Relaxed crystal structures

CdSnO3 (Pnma), relaxed in HSE06:
{"group": "Pnma", "cell": {"a": 5.584, "b": 7.9, "c": 5.47}, "sites": [["Cd", "4c", 0.0444, 0.25, 0.4894], ["Sn", "4a", 0, 0, 0], ["O", "4c", 0.4494, 0.25, 0.6111], ["O", "8d", 0.1972, 0.5596, 0.6939]]}

SnO (P4/nmm), relaxed in HSE06:
{"group": "P4/nmm", "origin": 1, "cell": {"a": 3.8, "c": 5.019}, "sites": [["Sn", "2c", 0, 0.5, 0.2283], ["O", "2a", 0, 0, 0]]}

CdO (Fm-3m), relaxed in HSE06:
{"group": "Fm-3m", "cell": {"a": 4.706}, "sites": [["Cd", "4a", 0, 0, 0], ["O", "4b", 0.5, 0.5, 0.5]]}

CdO (P63mc), relaxed in HSE06:
{"group": "P6_3mc", "cell": {"a": 3.634, "c": 5.702}, "sites": [["Cd", "2b", "1/3", "2/3", 0], ["O", "2b", "1/3", "2/3", 0.388]]}

CdO (P42/mnm), relaxed in HSE06:
{"group": "P4_2/mnm", "cell": {"a": 6.136, "c": 3.627}, "sites": [["Cd", "4f", 0.1849, 0.1849, 0], ["O", "4g", 0.1787, 0.8213, 0]]}

Cd2SnO4 (Pbam), relaxed in HSE06:
{"group": "Pbam", "cell": {"a": 5.573, "b": 9.961, "c": 3.193}, "sites": [["Sn", "2a", 0, 0, 0], ["Cd", "4h", 0.0592, 0.3233, 0.5], ["O", "4h", 0.2337, 0.0405, 0.5], ["O", "4g", 0.3639, 0.3092, 0]]}

CdO (P63/mmc), relaxed in HSE06:
{"group": "P6_3/mmc", "cell": {"a": 3.858, "c": 4.76}, "sites": [["Cd", "2c", "1/3", "2/3", 0.25], ["O", "2d", "1/3", "2/3", 0.75]]}

Sn3O4 (P21/c), relaxed in HSE06:
{"group": "P2_1/c", "cell": {"a": 8.409, "b": 4.888, "c": 5.766, "beta": 95.03}, "sites": [["Sn", "2a", 0, 0, 0], ["Sn", "4e", 0.3141, 0.5012, 0.2116], ["O", "4e", 0.0932, 0.3029, 0.2259], ["O", "4e", 0.223, 0.8219, 1.0057]]}

SnO (P213), relaxed in HSE06:
{"group": "P2_13", "cell": {"a": 5.261}, "sites": [["Sn", "4a", 0.9893, 0.9893, 0.9893], ["O", "4a", 0.38, 0.38, 0.38]]}

SnO (P21/c), relaxed in HSE06:
{"group": "P2_1/c", "cell": {"a": 5.741, "b": 5.086, "c": 5.843, "beta": 99.76}, "sites": [["Sn", "4e", 0.2333, -0.018, 0.2086], ["O", "4e", 0.0921, 0.8152, 0.8855]]}

SnO (Pbca), relaxed in HSE06:
{"group": "Pbca", "cell": {"a": 11.366, "b": 5.124, "c": 5.813}, "sites": [["Sn", "8c", 0.116, 0.9803, 0.1705], ["O", "8c", 0.0447, 0.8146, 0.8707]]}
